Relaxed surfaces of Ca3InO (Pm-3m)

Miller indices refer to the conventional cell with roughly a = 4.9 Å. A slab's termination, or an adsorbate's site, needn't be the most stable one. Unless it was free, the lattice is the bulk crystal's, which may come from another functional.

A (100) slab (9 Ca, 3 In and 3 O atoms, net moment 0.9 μB), relaxed in r2SCAN with the first 5 atoms held:
15
Lattice="4.86 0 0 0 4.86 0 0 0 27.17" pbc="T T F"
In 0 0 12.37
Ca 2.43 2.43 12.37
Ca 2.43 0 14.8
Ca 0 2.43 14.8
O 2.43 2.43 14.8
Ca 2.43 2.43 7.509
In 0 0 7.737
O 2.43 2.43 9.926
Ca 2.43 0 9.994
Ca 0 2.43 9.994
Ca 2.43 2.43 17.196
In 0 0 17.265
O 2.43 2.43 19.517
Ca 2.43 0 19.584
Ca 0 2.43 19.584

A (211) slab (18 Ca, 6 In and 6 O atoms, net moment 2 μB), relaxed in r2SCAN:
30
Lattice="6.8731 0 0 0 8.4177 0 0 0 26.9245" pbc="T T F"
Ca 5.771 8.188 7.476
In 6.756 2.684 8.496
Ca 3.295 2.539 8.572
O 6.754 6.875 8.803
Ca 1.668 5.644 9.216
Ca 5.201 5.447 9.54
O 3.365 4.08 10.366
In 3.508 8.28 10.382
Ca 0.1 8.346 10.513
Ca 5.062 2.708 11.516
Ca 1.594 2.876 11.46
Ca 3.349 5.609 12.405
O 6.85 1.393 12.514
In 6.813 5.582 12.507
Ca 1.761 0.069 13.452
Ca 5.197 8.349 13.472
In 3.376 2.835 14.417
O 3.413 7.025 14.41
Ca 6.786 2.808 14.52
Ca 1.625 5.71 15.409
Ca 5.031 5.541 15.464
Ca 3.537 0.072 16.412
In 0.072 0.138 16.543
O 6.801 4.338 16.558
Ca 1.765 2.97 17.385
Ca 5.104 2.773 17.708
O 3.318 1.542 18.121
In 3.32 5.734 18.428
Ca 6.731 5.879 18.353
Ca 2.335 0.23 19.448

A (110) slab (9 Ca, 3 In and 3 O atoms, net moment 2.2 μB), relaxed in r2SCAN:
15
Lattice="4.86 0 0 0 6.8731 0 0 0 25.3296" pbc="T T F"
Ca 2.43 1.864 7.788
Ca 0 6.737 9.205
O 2.43 0.175 9.285
In 0 3.292 9.286
Ca 2.43 5.124 10.827
Ca 2.43 1.671 11.036
Ca 0 3.503 12.665
O 2.43 3.466 12.665
In 0 6.853 12.665
Ca 2.43 1.671 14.294
Ca 2.43 5.124 14.503
O 2.43 0.175 16.044
In 0 3.292 16.044
Ca 0 6.737 16.125
Ca 2.43 1.864 17.542

A (210) slab (30 Ca, 10 In and 10 O atoms, net moment 0.1 μB), relaxed in r2SCAN:
50
Lattice="9.72 0 0 0 10.8673 0 0 0 25.8873" pbc="T T F"
Ca 2.44 1.008 7.681
In 9.692 6.537 7.832
Ca 9.275 9.826 8.307
Ca 5.053 10.009 8.642
Ca 7.34 4.189 8.666
Ca 2.423 4.455 8.732
O 2.723 9.976 8.661
O 7.219 9.661 8.907
Ca 2.442 7.887 9.496
In 0.075 2.184 9.607
In 4.795 2.317 9.622
Ca 7.24 7.609 9.784
Ca 7.346 0.134 10.706
Ca 2.406 0.036 10.773
O 2.457 5.386 10.82
O 7.254 5.365 10.797
Ca 4.856 5.403 10.945
Ca 9.719 5.446 10.851
In 0.01 8.714 11.746
In 4.846 8.678 11.799
Ca 7.308 3.274 11.918
Ca 2.411 3.279 11.973
Ca 4.866 1.085 12.887
O 7.294 1.099 12.931
Ca 2.427 6.578 12.867
Ca 0.006 1.089 13
O 2.435 1.074 12.956
Ca 7.287 6.463 13.021
Ca 7.271 9.762 13.915
Ca 2.448 9.767 13.969
In 4.87 4.327 14.141
In 9.706 4.363 14.088
Ca 9.716 7.638 14.942
Ca 4.859 7.595 15.036
Ca 7.266 2.138 15.114
O 2.394 7.676 15.091
O 7.317 7.654 15.068
Ca 2.486 2.039 15.181
Ca 2.38 5.431 16.104
In 9.655 10.724 16.265
In 4.935 10.857 16.28
Ca 7.302 5.154 16.391
O 2.359 3.38 16.98
Ca 0.193 3.032 17.245
O 7.583 3.064 17.227
Ca 7.283 8.586 17.155
Ca 2.48 8.852 17.221
Ca 4.415 3.215 17.58
In 4.832 6.504 18.055
Ca 7.3 1.165 18.206
